Relaxed crystal structures

EuScF6 (Fm-3m), relaxed in r2SCAN:
{"group": "Fm-3m", "cell": {"a": 8.499}, "sites": [["Eu", "4a", 0, 0, 0], ["Sc", "4b", 0.5, 0.5, 0.5], ["F", "24e", 0.2626, 0, 0]]}

NiZrF6 (Fm-3m), relaxed in r2SCAN:
{"group": "Fm-3m", "cell": {"a": 7.997}, "sites": [["Ni", "4a", 0, 0, 0], ["Zr", "4b", 0.5, 0.5, 0.5], ["F", "24e", 0.2485, 0, 0]]}

LuGaF6 (Fm-3m), relaxed in r2SCAN:
{"group": "Fm-3m", "cell": {"a": 8.024}, "sites": [["Lu", "4a", 0, 0, 0], ["Ga", "4b", 0.5, 0.5, 0.5], ["F", "24e", 0.265, 0, 0]]}

PbMgF6 (Fm-3m), relaxed in r2SCAN:
{"group": "Fm-3m", "cell": {"a": 8.078}, "sites": [["Mg", "4a", 0, 0, 0], ["Pb", "4b", 0.5, 0.5, 0.5], ["F", "24e", 0.2448, 0, 0]]}

MgZrF6 (Fm-3m), relaxed in HSE06:
{"group": "Fm-3m", "cell": {"a": 7.987}, "sites": [["Mg", "4a", 0, 0, 0], ["Zr", "4b", 0.5, 0.5, 0.5], ["F", "24e", 0.2487, 0, 0]]}
